Relaxed structures from a DFT study of the aqueous equilibrium [Co(OH)2(H2O)4] ⇌ [Co(OH)3(H2O)2]⁻ + H2O + H⁺

They can include metastable forms and fragments. Learned potentials proposed many of the starting structures.

A dissolved species (1 Co, 6 H and 4 O atoms, quartet), relaxed in B3LYP-D4 in a continuum of water:
11
pbc="F F F"
Co -0.12 -0.486 -0.236
O -1.575 -0.325 -1.458
O 1.199 1.1 -0.672
O -1.152 -0.04 1.561
O 0.947 -1.941 0.375
H -1.298 -0.252 -2.382
H 1.857 1.3 0.014
H 0.772 1.95 -0.873
H -1.735 0.736 1.522
H -0.597 0.095 2.347
H 1.701 -2.138 -0.199

A dissolved species (1 Co, 8 H and 5 O atoms, quartet), relaxed in B3LYP-D4 in a continuum of water:
14
pbc="F F F"
Co -0.082 -0.261 0.155
O 0.518 1.135 -1.308
O 1.102 -1.765 0.365
O -1.575 0.345 1.223
O -1.285 -1.376 -1.33
O 1.228 1.065 1.504
H -0.121 1.353 -2.005
H 0.846 1.984 -0.97
H 1.81 -1.623 1.009
H -2.382 -0.151 1.023
H -1.91 -0.833 -1.837
H -0.741 -1.821 -2
H 0.668 1.391 2.227
H 1.926 0.557 1.945

A dissolved species (1 Co, 10 H and 6 O atoms, quartet), relaxed in B3LYP-D4 in a continuum of water:
17
pbc="F F F"
Co 0.003 -0.002 -0.002
O -0.666 -1.523 1.586
O 0.67 1.524 -1.584
O 1.586 -1.113 -0.342
O -1.58 1.108 0.34
O -1.174 -1.33 -1.457
O 1.18 1.324 1.457
H 0.097 -2.038 1.892
H -0.999 -1.078 2.382
H 0.98 1.085 -2.392
H -0.093 2.053 -1.867
H 2.39 -0.582 -0.421
H -2.385 0.575 0.41
H -1.732 -0.804 -2.052
H -0.555 -1.792 -2.044
H 0.56 1.803 2.029
H 1.716 0.791 2.065

A dissolved species (1 Co, 6 H and 4 O atoms, quartet), relaxed in B3LYP-D4 in a continuum of water:
11
pbc="F F F"
Co 0.144 -0.482 -0.23
O -1.168 -1.845 0.01
O -0.874 1.241 -0.892
O 0.702 -0.198 1.796
O 1.873 -0.435 -1.03
H -0.033 -0.082 2.421
H -1.695 1.449 -0.415
H -1.746 -1.97 -0.755
H 1.853 -0.289 -1.987
H -0.357 2.064 -0.881
H 1.301 0.548 1.963

A dissolved species (1 Co, 8 H and 5 O atoms, quartet), relaxed in B3LYP-D4 in a continuum of water:
14
pbc="F F F"
Co -0.238 -0.217 -0.277
O -2.152 0.004 -0.28
O -0.432 -2.135 0.807
O 0.728 0.691 1.367
O 0.004 1.853 -1.261
O 0.988 -0.868 -1.621
H 0.929 2.047 -1.48
H -2.442 0.802 -0.743
H 1.223 1.504 1.173
H 0.389 -2.474 1.198
H 1.014 -1.835 -1.634
H -0.272 2.587 -0.689
H -1.062 -2.094 1.544
H 1.324 0.135 1.895

A dissolved species (1 Co, 8 H and 5 O atoms, quartet), relaxed in B3LYP-D4 in a continuum of water:
14
pbc="F F F"
Co -0.171 0.007 0.115
O -0.445 -1.187 -1.828
O 1.858 -0.092 -0.44
O -0.736 -1.586 1.053
O 0.429 1.179 1.899
O -1.196 1.488 -0.563
H 0.364 0.671 2.724
H -0.898 -2.022 -1.627
H 2.048 -0.183 -1.387
H -1.63 1.31 -1.409
H -0.875 -1.411 1.995
H 2.44 0.614 -0.115
H -1.035 -0.733 -2.451
H -0.153 1.945 2.033

A dissolved species (1 Co, 8 H and 5 O atoms, quartet), relaxed in B3LYP-D4 in a continuum of water:
14
pbc="F F F"
Co -0.145 -0.386 0.121
O -2.018 -0.113 0.508
O -0.735 -0.264 -2.105
O 0.886 -1.973 -0.238
O 0.878 1.419 -0.273
O 0.53 -0.383 2.227
H 0.941 2.062 0.452
H 0.804 -2.286 -1.15
H 0.343 0.435 2.715
H -2.214 -0.29 1.44
H 0.018 -0.08 -2.689
H -1.363 0.454 -2.279
H 0.588 1.921 -1.052
H 1.487 -0.517 2.323

A dissolved species with 12 outer waters (1 Co, 32 H and 17 O atoms, quartet), relaxed in B3LYP-D4 in a continuum of water:
50
pbc="F F F"
Co 0.058 0.086 0.177
O 0.541 1.239 -1.44
O 1.238 -1.436 0.566
O -1.281 0.723 1.492
O -1.358 -1.083 -0.933
O 1.611 1.486 1.298
H -0.053 1.38 -2.221
H 1.094 2.047 -1.315
H 1.961 -1.222 1.179
H -1.861 -0.029 1.723
H -2.051 -0.483 -1.312
H -0.956 -1.553 -1.703
H 1.12 1.801 2.09
H 2.3 0.886 1.671
O -0.056 1.747 3.473
H -0.654 1.343 2.741
H -0.542 2.48 3.875
O -1.056 1.505 -3.609
H -1.016 2.331 -4.113
H -0.751 0.785 -4.225
O -3.134 0.735 -1.932
H -2.502 1.077 -2.603
H -3.087 1.39 -1.192
O 3.16 -0.416 2.533
H 2.647 -0.366 3.381
H 4.092 -0.301 2.772
O 1.452 -0.197 4.644
H 0.874 0.54 4.32
H 1.816 0.115 5.486
O 2.213 -2.409 -1.648
H 2.547 -3.299 -1.462
H 1.869 -2.055 -0.761
O -0.235 -0.595 -5.09
H -0.119 -1.273 -4.378
H 0.647 -0.475 -5.473
O -2.679 -1.722 2.187
H -1.864 -2.266 2.033
H -3.261 -1.94 1.444
O -0.081 -2.35 -3.009
H -0.381 -3.252 -3.193
H 0.807 -2.444 -2.556
O -0.35 -3.132 1.82
H 0.277 -2.514 1.325
H -0.468 -3.895 1.236
O -2.778 2.451 0.192
H -2.224 1.806 0.738
H -3.56 2.642 0.732
O 2.197 3.264 -0.654
H 1.752 4.109 -0.485
H 2.089 2.743 0.18

A dissolved species with 12 outer waters (1 Co, 32 H and 17 O atoms, quartet), relaxed in B3LYP-D4 in a continuum of water:
50
pbc="F F F"
Co -0.029 -0.052 0.312
O -0.311 1.614 -0.831
O 1.538 -1.193 0.038
O -1.282 -0.069 1.852
O -1.343 -1.298 -0.887
O 1.344 1.37 1.614
H -0.673 1.533 -1.753
H 0.335 2.356 -0.781
H 2.327 -0.886 0.512
H -1.695 -0.947 1.895
H -2.184 -0.791 -1.038
H -0.984 -1.445 -1.796
H 0.918 1.399 2.496
H 2.184 0.876 1.777
O 0.981 -3.109 1.881
H 1.21 -2.614 2.696
H 1.198 -2.463 1.154
O -1.444 1.144 -3.203
H -1.036 0.281 -3.442
H -1.321 1.746 -3.974
O 1.528 3.488 -0.087
H 2.388 3.47 -0.533
H 1.596 2.816 0.635
O 2.202 -1.501 -2.467
H 1.973 -1.411 -1.482
H 2.621 -2.37 -2.558
O 0.016 0.621 3.941
H -0.605 0.319 3.184
H -0.542 0.99 4.64
O -0.294 -1.367 -3.411
H -0.493 -2.076 -4.04
H 0.669 -1.464 -3.167
O -1.149 2.923 -5.295
H -0.219 3.092 -5.518
H -1.542 2.606 -6.124
O 3.463 -0.29 2.151
H 4.279 0.081 2.519
H 3 -0.729 2.905
O -3.464 0.324 -1.41
H -2.906 0.786 -2.07
H -3.413 0.867 -0.585
O -3.174 1.604 1.019
H -3.942 1.514 1.602
H -2.483 0.973 1.388
O -1.734 -3.129 1.238
H -0.799 -3.168 1.549
H -1.672 -2.605 0.413
O 1.791 -1.418 4.011
H 1.125 -0.691 4.131
H 2.04 -1.708 4.901

A dissolved species with 12 outer waters (1 Co, 34 H and 18 O atoms, quartet), relaxed in B3LYP-D4 in a continuum of water:
53
pbc="F F F"
Co 0.31 -0.385 0.355
O -0.789 -1.149 2.216
O 1.543 0.49 -1.343
O 1.863 -1.65 0.758
O -1.209 0.885 0.013
O -0.643 -2.052 -0.778
O 1.337 1.309 1.513
H -0.231 -1.886 2.569
H -0.706 -0.408 2.866
H 1.612 -0.125 -2.118
H 1.028 1.277 -1.641
H 2.693 -1.159 0.842
H -2.05 0.462 -0.229
H -1.113 -1.714 -1.583
H 0.08 -2.628 -1.102
H 1.108 1.239 2.46
H 2.302 1.169 1.403
O -3.368 -1.81 1.575
H -2.433 -1.604 1.829
H -3.383 -2.769 1.431
O 0.712 3.865 0.627
H 1.411 4.499 0.847
H 1.032 2.992 0.96
O 1.044 -3.096 2.753
H 1.577 -2.934 3.545
H 1.486 -2.563 2.012
O -3.779 -0.384 -0.708
H -4.57 0.162 -0.596
H -3.703 -0.932 0.115
O 3.745 0.828 0.275
H 4.307 1.587 0.058
H 3.078 0.775 -0.45
O 1.757 -1.379 -3.311
H 1.882 -2.136 -2.687
H 2.585 -1.317 -3.81
O -1.668 2.665 1.886
H -1.536 1.968 1.163
H -1.02 3.351 1.643
O 1.835 -3.199 -1.302
H 2.208 -4.076 -1.139
H 1.963 -2.645 -0.455
O -0.251 2.548 -1.699
H 0.142 3.235 -1.127
H -0.719 1.924 -1.039
O -0.394 1.119 3.691
H -0.923 1.765 3.145
H -0.616 1.291 4.617
O -2.107 -1.046 -2.83
H -1.694 -0.24 -3.218
H -2.781 -0.724 -2.193
O -0.86 1.163 -3.989
H -0.624 1.785 -3.264
H -1.47 1.657 -4.557

A dissolved species with 12 outer waters (1 Co, 34 H and 18 O atoms, quartet), relaxed in B3LYP-D4 in a continuum of water:
53
pbc="F F F"
Co -0.501 0.13 -0.007
O -0.919 -1.247 1.771
O -0.114 1.437 -1.861
O 1.203 -0.887 -0.435
O -2.174 1.197 0.427
O -1.632 -1.341 -1.24
O 0.688 1.585 1.269
H -0.111 -1.805 1.858
H -0.974 -0.744 2.625
H -0.261 0.842 -2.632
H -0.854 2.093 -1.871
H 1.954 -0.276 -0.383
H -2.957 0.626 0.402
H -2.596 -1.221 -1.071
H -1.471 -1.132 -2.184
H 0.076 1.987 1.923
H 1.395 1.1 1.767
O 2.823 0.182 2.266
H 2.511 -0.745 2.206
H 3.3 0.332 1.416
O -3.32 -2.565 1.784
H -3.19 -3.492 1.536
H -2.413 -2.168 1.786
O 1.71 -1.834 -2.765
H 1.467 -1.519 -1.818
H 1.671 -2.802 -2.743
O -2.299 3.01 -1.434
H -2.099 3.87 -1.037
H -2.331 2.354 -0.659
O -1.576 2.354 2.641
H -1.941 1.942 1.78
H -2.04 3.191 2.786
O -1.157 0.133 4.107
H -1.333 1.022 3.709
H -0.298 0.218 4.548
O 2.068 2.782 -0.803
H 1.632 2.57 0.052
H 1.441 2.362 -1.43
O -0.513 -0.593 -3.68
H 0.319 -1.11 -3.523
H -0.682 -0.614 -4.633
O -4.18 -0.999 -0.271
H -4.987 -1.316 -0.703
H -4.005 -1.629 0.473
O 1.592 -2.308 1.671
H 1.498 -1.848 0.764
H 1.933 -3.199 1.504
O 4.28 -0.878 -2.396
H 3.388 -1.241 -2.619
H 4.561 -0.395 -3.188
O 3.964 0.821 -0.2
H 4.089 0.229 -0.978
H 3.363 1.539 -0.509

A dissolved species (1 Co, 5 H and 4 O atoms, charge -1, quartet), relaxed in B3LYP-D4 in a continuum of water:
10
pbc="F F F"
Co -0.041 0.13 0.279
O -1.56 -1.039 0.614
O 0.783 -0.996 -1.401
O 1.495 0.008 1.466
O -0.337 1.813 -0.651
H 0.947 -0.442 -2.182
H -0.707 2.497 -0.074
H -2.11 -0.738 1.352
H 1.349 0.458 2.31
H 0.181 -1.691 -1.713

A dissolved species (1 Co, 3 H and 3 O atoms, charge -1, quartet), relaxed in B3LYP-D4 in a continuum of water:
7
pbc="F F F"
Co -0.323 0.089 -0.077
O 0.263 1.086 -1.6
O -0.831 -1.744 -0.275
O -0.516 0.959 1.615
H 1.224 1.055 -1.72
H -0.103 -2.358 -0.099
H 0.286 0.913 2.155

A dissolved species (1 Co, 5 H and 4 O atoms, charge -1, quartet), relaxed in B3LYP-D4 in a continuum of water:
10
pbc="F F F"
Co -0.255 -0.356 0.101
O -1.559 0.067 -1.276
O 1.195 1.185 -0.446
O 0.76 -2.006 -0.108
O -0.556 0.249 1.925
H -2.328 -0.521 -1.261
H 1.387 1.792 0.287
H 0.877 1.756 -1.164
H 1.642 -1.84 -0.471
H -1.163 -0.325 2.414

A dissolved species (1 Co, 5 H and 4 O atoms, charge -1, quartet), relaxed in B3LYP-D4 in a continuum of water:
10
pbc="F F F"
Co 0.214 0.37 -0.138
O -0.901 1.095 -1.563
O -1.051 -1.232 0.638
O 0.337 1.352 1.536
O 1.746 -0.687 -0.705
H -1.783 0.696 -1.566
H 0.849 2.169 1.455
H -1.199 -1.951 0.002
H 2.456 -0.144 -1.077
H -0.669 -1.667 1.417

A dissolved species (1 Co, 5 H and 4 O atoms, charge -1, quartet), relaxed in B3LYP-D4 in a continuum of water:
10
pbc="F F F"
Co 0.133 -0.305 0.32
O 0.076 -1.705 -1.035
O -1.357 -0.266 1.572
O 1.881 0.323 0.889
O -0.452 1.499 -0.765
H -1.372 1.476 -1.075
H 2.38 -0.35 1.373
H -0.03 -1.336 -1.924
H -1.333 -0.994 2.209
H 0.074 1.66 -1.565

A dissolved species (1 Co, 5 H and 4 O atoms, charge -1, quartet), relaxed in B3LYP-D4 in a continuum of water:
10
pbc="F F F"
Co -0.121 0.084 0.437
O 1.4 -0.622 1.421
O -0.106 1.998 0.066
O 0.39 -0.85 -1.469
O -1.865 -0.759 0.618
H -0.219 -0.631 -2.192
H 1.434 -0.305 2.335
H -2.321 -0.505 1.433
H 0.141 2.184 -0.851
H 1.267 -0.593 -1.797

A dissolved species (1 Co, 3 H and 3 O atoms, charge -1, quartet), relaxed in B3LYP-D4 in a continuum of water:
7
pbc="F F F"
Co -0.087 0.009 -0.08
O -0.344 1.743 0.683
O -0.946 -1.52 0.679
O 1.012 -0.192 -1.631
H -1.145 2.184 0.362
H -0.44 -1.924 1.399
H 1.95 -0.3 -1.413

A dissolved species (1 Co, 3 H and 3 O atoms, charge -1, quartet), relaxed in B3LYP-D4 in a continuum of water:
7
pbc="F F F"
Co -0.004 0.101 -0.061
O 1.7 0.638 0.62
O -0.151 -0.611 -1.827
O -1.57 0.307 1.015
H -1.995 1.172 0.916
H -0.079 -1.576 -1.859
H 2.1 -0.03 1.195

A dissolved species (1 Co, 5 H and 4 O atoms, charge -1, quartet), relaxed in B3LYP-D4 in a continuum of water:
10
pbc="F F F"
Co -0.309 -0.188 -0.267
O -0.714 -1.528 1.085
O -1.502 1.337 -0.448
O 0.631 -0.827 -1.85
O 1.271 0.895 0.78
H -2.317 1.123 -0.925
H 1.53 -0.474 -1.901
H 1.902 0.315 1.236
H -1.419 -2.133 0.814
H 0.928 1.48 1.475

A dissolved species (1 Co, 5 H and 4 O atoms, charge -1, quartet), relaxed in B3LYP-D4 in a continuum of water:
10
pbc="F F F"
Co 0.562 -0.177 -0.016
O 0.279 -2.1 -0.061
O 1.328 0.709 -1.571
O -1.553 0.343 -0.195
O 1.087 0.598 1.695
H -2.124 -0.174 0.396
H 1.108 -2.599 -0.077
H 0.41 1.199 2.038
H 0.653 0.931 -2.229
H -1.749 1.27 0.02

A dissolved species with 12 outer waters (1 Co, 29 H and 16 O atoms, charge -1, quartet), relaxed in B3LYP-D4 in a continuum of water:
46
pbc="F F F"
Co -0.182 0.074 0.053
O -1.282 0.207 -1.576
O 1.448 1.264 -0.621
O 0.499 -1.758 0.268
O -0.697 0.962 1.707
H -1.801 -0.601 -1.76
H 1.322 2.227 -0.381
H 1.404 1.213 -1.605
H 1.385 -1.792 0.656
H -1.232 0.383 2.284
O -1.385 -3.004 1.626
H -0.621 -2.579 1.127
H -1.029 -3.83 1.986
O -1.83 -1.04 3.539
H -1.701 -1.776 2.895
H -0.978 -0.996 4.03
O 1.006 3.781 0.144
H 1.039 4.431 -0.575
H 0.041 3.709 0.392
O 1.468 -1.806 -3.975
H 1.185 -0.877 -3.78
H 1.087 -2.007 -4.843
O 0.671 -0.805 4.823
H 1.089 -0.15 4.202
H 1.182 -1.621 4.71
O -2.478 -2.388 -2.088
H -1.55 -2.745 -2.092
H -2.792 -2.495 -2.998
O -1.551 3.32 0.865
H -1.302 2.429 1.256
H -1.998 3.086 0.018
O 3.352 0.173 1.063
H 4.19 0.656 1.02
H 2.79 0.569 0.359
O 1.577 1.083 3.089
H 0.728 1.083 2.552
H 2.258 0.76 2.461
O 0.673 0.686 -3.199
H -0.176 0.495 -2.667
H 0.442 1.36 -3.855
O -2.698 2.425 -1.523
H -2.428 2.936 -2.3
H -2.176 1.562 -1.58
O 0.12 -3.198 -1.933
H 0.6 -2.744 -2.661
H 0.331 -2.664 -1.111

A dissolved species with 12 outer waters (1 Co, 29 H and 16 O atoms, charge -1, quartet), relaxed in B3LYP-D4 in a continuum of water:
46
pbc="F F F"
Co -0.116 0.105 0.211
O -1.749 0.141 -0.877
O 1.111 1.565 -0.713
O 0.828 -1.607 0.083
O -0.149 0.9 2.007
H -2.275 -0.673 -0.761
H 1.537 2.072 0.011
H 0.568 2.21 -1.242
H 1.788 -1.493 -0.063
H -0.328 0.255 2.719
O -2.864 -2.541 -0.65
H -2.007 -2.827 -1.066
H -3.548 -2.785 -1.291
O -0.412 -3.166 -1.656
H 0.109 -2.584 -1.024
H -0.319 -2.726 -2.53
O -0.109 -1.787 -4.09
H -0.537 -0.916 -3.889
H -0.633 -2.164 -4.812
O 2.044 2.261 1.82
H 2.025 3.073 2.347
H 1.194 1.749 2.039
O -2.656 2.632 -0.49
H -2.422 1.667 -0.602
H -2.359 2.842 0.426
O -1.706 3.019 2.108
H -1.106 2.206 2.104
H -1.104 3.774 2.178
O -1.256 0.592 -3.37
H -1.491 0.378 -2.396
H -2.106 0.692 -3.824
O 0.33 -3.045 2.198
H 0.538 -2.504 1.364
H -0.317 -3.709 1.915
O -0.545 3.075 -2.231
H -0.744 2.306 -2.811
H -1.312 3.077 -1.606
O -0.691 -1.193 3.913
H -0.118 -1.188 4.694
H -0.324 -1.909 3.33
O 3.628 -1.087 -0.29
H 4.208 -1.859 -0.221
H 3.837 -0.538 0.505
O 4.124 0.518 1.892
H 3.382 1.176 1.925
H 4.049 0.016 2.717

A dissolved species with 12 outer waters (1 Co, 29 H and 16 O atoms, charge -1, quartet), relaxed in B3LYP-D4 in a continuum of water:
46
pbc="F F F"
Co 0.069 -0.38 0.184
O -1.048 0.417 -1.237
O 1.742 0.841 -0.126
O 0.54 -2.266 -0.115
O -0.698 -0.083 1.969
H -1.955 0.062 -1.194
H 2.145 1.161 0.725
H 1.376 1.644 -0.573
H 1.075 -2.334 -0.93
H -0.317 -0.673 2.65
O -3.301 -0.19 1.905
H -3.607 0.722 2.012
H -2.288 -0.139 1.961
O 2.628 1.676 2.285
H 1.723 1.989 2.565
H 3.184 2.47 2.272
O 0.193 2.728 -1.393
H 0.5 2.786 -2.325
H -0.431 1.944 -1.377
O -0.435 4.218 0.8
H 0.187 4.954 0.899
H -0.177 3.777 -0.046
O 0.137 -0.173 -3.472
H -0.512 -0.521 -4.102
H -0.384 0.026 -2.617
O 0.065 2.316 2.815
H -0.147 2.968 2.11
H -0.274 1.43 2.481
O -3.503 -1.105 -0.714
H -2.937 -1.912 -0.692
H -3.494 -0.776 0.216
O 1.7 -3.331 1.961
H 1.263 -2.951 1.127
H 1.458 -4.269 1.974
O -1.824 -3.337 -0.594
H -0.9 -2.959 -0.438
H -1.766 -3.804 -1.441
O 0.994 2.373 -4.051
H 1.959 2.351 -4.147
H 0.727 1.427 -3.931
O 0.51 -1.853 3.915
H -0.188 -2.39 4.32
H 0.935 -2.45 3.247
O 1.938 -2.092 -2.649
H 1.294 -1.43 -3.002
H 1.844 -2.864 -3.226

A dissolved species with 12 outer waters (1 Co, 29 H and 16 O atoms, charge -1, quartet), relaxed in B3LYP-D4 in a continuum of water:
46
pbc="F F F"
Co -0.531 0.143 0.031
O -1.612 -0.38 -1.509
O 0.646 1.75 -0.619
O 0.766 -1.174 0.694
O -1.586 1.006 1.489
H -2.288 -1.041 -1.257
H 0.369 2.531 -0.084
H 0.508 1.97 -1.578
H 1.471 -1.241 0.02
H -2.507 1.111 1.205
O 0.398 -0.732 -3.265
H 1.178 -0.906 -2.693
H -0.377 -0.714 -2.637
O 0.184 2.045 -3.274
H 0.355 1.08 -3.404
H -0.797 2.083 -3.18
O -0.39 3.366 1.334
H -1.037 4.039 1.078
H -0.923 2.523 1.471
O -2.514 1.795 -2.66
H -2.245 0.925 -2.216
H -3.083 1.539 -3.401
O 3.345 1.939 1.507
H 4.128 2.11 2.052
H 2.837 1.236 1.993
O -2.551 -2.912 1.905
H -1.668 -3.242 1.606
H -2.333 -2.139 2.481
O -1.772 -0.749 3.434
H -2.42 -0.414 4.072
H -1.704 -0.035 2.721
O -0.041 -3.636 1.04
H -0.089 -4.036 0.159
H 0.283 -2.688 0.883
O -3.598 -2.231 -0.522
H -3.26 -2.44 0.388
H -4.422 -1.743 -0.376
O 2.585 -1.137 -1.539
H 3.127 -0.322 -1.376
H 3.223 -1.843 -1.721
O 1.861 0.035 2.743
H 1.45 -0.476 1.972
H 2.38 -0.616 3.237
O 3.961 1.155 -1.033
H 4.921 1.032 -1.071
H 3.772 1.433 -0.1

A dissolved species with 12 outer waters (1 Co, 31 H and 17 O atoms, charge -1, quartet), relaxed in B3LYP-D4 in a continuum of water:
49
pbc="F F F"
Co 0.411 0.129 -0.772
O -1.053 1.314 -1.41
O 1.951 1.615 -1.419
O 1.263 -1.41 -1.675
O 0.831 0.388 1.155
H -1.912 0.888 -1.537
H 2.353 1.938 -0.579
H 1.446 2.379 -1.783
H 2.134 -1.181 -2.026
H 0.641 -0.375 1.728
O -1.283 -1.444 -0.25
H -0.725 -2.235 -0.086
H -1.745 -1.283 0.608
O 0.789 -3.322 0.101
H 0.466 -4.069 -0.45
H 1.123 -2.651 -0.564
O 4.794 2.209 2.937
H 5.583 2.197 2.376
H 4.035 2.214 2.3
O -2.686 -1.668 -2.565
H -3.403 -2.31 -2.455
H -2.268 -1.592 -1.67
O 2.686 2.224 1.198
H 2.02 1.476 1.319
H 2.144 3.043 1.25
O -0.978 2.346 1.121
H -0.303 1.631 1.324
H -1.181 2.12 0.174
O -0.266 -5.1 -1.799
H -0.256 -4.332 -2.433
H 0.347 -5.747 -2.176
O 0.091 3.397 -2.458
H -0.488 2.65 -2.105
H -0.107 4.161 -1.897
O 0.858 4.375 1.109
H 0.918 4.722 0.206
H 0.125 3.708 1.077
O -2.401 -1.16 2.237
H -3.183 -1.7 2.423
H -2.654 -0.225 2.462
O -2.941 1.449 2.749
H -2.275 1.849 2.128
H -3.805 1.731 2.413
O -0.232 -2.853 -3.342
H -1.128 -2.478 -3.205
H 0.356 -2.29 -2.755
O 0.221 -2.187 2.643
H -0.71 -1.888 2.575
H 0.397 -2.65 1.797

A dissolved species with 12 outer waters (1 Co, 31 H and 17 O atoms, charge -1, quartet), relaxed in B3LYP-D4 in a continuum of water:
49
pbc="F F F"
Co -0.184 -0.244 -0.484
O -1.565 0.44 -1.732
O 0.868 1.928 -0.585
O 1.461 -0.978 -1.319
O -0.422 0.172 1.431
H -1.932 -0.309 -2.23
H 0.409 2.423 0.135
H 0.529 2.278 -1.44
H 2.194 -0.349 -1.371
H -0.923 -0.514 1.897
O -0.979 -2.397 -0.271
H -0.164 -2.939 -0.369
H -1.214 -2.506 0.682
O 1.592 -2.76 2.409
H 1.701 -3.03 1.469
H 1.854 -1.808 2.425
O 1.639 -3.336 -0.309
H 2.136 -3.963 -0.853
H 1.728 -2.424 -0.746
O -2.912 3.763 0.999
H -3.546 3.736 1.731
H -3.186 3.023 0.394
O -1.142 -2.576 2.464
H -0.159 -2.7 2.537
H -1.54 -3.333 2.92
O -3.582 1.71 -0.64
H -2.804 1.222 -1.064
H -4.135 2 -1.38
O -0.428 2.432 -2.974
H -0.912 1.623 -2.61
H 0.082 2.107 -3.731
O -0.417 2.775 1.681
H -1.304 3.167 1.507
H -0.551 1.779 1.685
O 2.031 -0.001 2.413
H 2.596 0.33 1.681
H 1.096 0.076 2.048
O 0.611 -1.683 -3.737
H 1.143 -2.442 -4.017
H 0.982 -1.417 -2.842
O -1.974 -2.35 -2.926
H -1.078 -2.156 -3.287
H -1.802 -2.479 -1.972
O 3.36 1.169 0.214
H 3.901 1.935 0.455
H 2.513 1.547 -0.128
O 1.655 2.581 3.57
H 1.876 1.669 3.281
H 0.899 2.813 2.988

A dissolved species with 12 outer waters (1 Co, 31 H and 17 O atoms, charge -1, quartet), relaxed in B3LYP-D4 in a continuum of water:
49
pbc="F F F"
Co 0.123 -0.26 0.199
O -1.008 0.487 -1.249
O 1.15 1.765 0.248
O 1.765 -1.279 -0.237
O -0.508 -0.14 2.069
H -1.789 -0.051 -1.456
H 1.643 1.987 1.081
H 0.404 2.398 0.18
H 2.57 -0.836 0.068
H -0.966 -0.945 2.356
O -1.039 -2.358 0.014
H -0.329 -3.037 -0.062
H -1.492 -2.52 0.875
O 0.451 0.996 -3.412
H 1.152 1.583 -3.054
H -0.136 0.812 -2.619
O -4.153 -0.594 1.141
H -3.912 -0.846 0.223
H -3.64 0.23 1.333
O 1.292 -3.829 -0.085
H 1.612 -2.872 -0.141
H 1.519 -4.226 -0.939
O 2.54 2.41 -2.093
H 3.219 1.718 -2.259
H 2.134 2.173 -1.228
O 2.537 2.247 2.521
H 1.938 1.791 3.173
H 2.54 3.18 2.784
O 0.838 0.836 4.065
H 0.287 0.45 3.303
H 0.223 1.388 4.572
O -2.572 1.553 1.886
H -1.78 0.948 1.993
H -2.31 2.142 1.149
O -1.365 2.87 -0.307
H -1.592 3.527 -0.981
H -1.326 1.971 -0.778
O 4.292 0.291 -2.68
H 4.717 0.397 -3.544
H 3.534 -0.333 -2.836
O 2.052 -1.25 -2.898
H 1.92 -1.295 -1.906
H 1.449 -0.523 -3.179
O -2.493 -2.389 2.356
H -2.959 -3.187 2.646
H -3.189 -1.784 1.988
O -3.215 -1.494 -1.354
H -3.685 -2.109 -1.936
H -2.443 -1.993 -0.992

A dissolved species with 12 outer waters (1 Co, 31 H and 17 O atoms, charge -1, quartet), relaxed in B3LYP-D4 in a continuum of water:
49
pbc="F F F"
Co -0.847 0.247 -0.844
O -1.316 1.144 -2.559
O 1.428 0.83 -1.411
O -0.368 -1.659 -0.982
O -0.491 1.417 0.719
H -2.219 0.941 -2.841
H 1.428 1.782 -1.166
H 1.406 0.797 -2.396
H 0.472 -1.875 -1.423
H -1.288 1.573 1.244
O -2.917 -0.242 -0.26
H -3.074 -1.131 -0.651
H -2.945 -0.367 0.723
O 2.946 -0.768 0.107
H 2.48 -0.117 -0.483
H 3.871 -0.482 0.131
O 0.758 0.651 -4.077
H -0.117 0.845 -3.614
H 0.942 1.433 -4.617
O -0.387 -3.34 1.027
H -0.365 -2.689 0.25
H 0.452 -3.821 0.979
O 1.347 0.285 2.248
H 1.963 -0.128 1.609
H 0.666 0.749 1.67
O 1.628 5.494 1.142
H 2.582 5.393 1.274
H 1.367 4.716 0.587
O -0.089 -2.657 5.568
H 0.805 -3.03 5.582
H -0.186 -2.273 4.661
O -2.859 -0.436 2.456
H -3.541 -0.992 2.861
H -1.995 -0.85 2.718
O -0.854 3.737 -2.518
H -1.058 2.75 -2.57
H -0.411 3.948 -3.353
O -0.46 -1.575 3.078
H -0.408 -2.267 2.367
H 0.238 -0.913 2.827
O -2.713 -2.669 -1.626
H -2.841 -3.481 -1.114
H -1.76 -2.396 -1.454
O 0.873 3.362 -0.383
H 0.303 3.626 -1.145
H 0.3 2.71 0.13
O 2.312 -2.64 -1.855
H 2.644 -2.087 -1.112
H 2.3 -3.544 -1.508
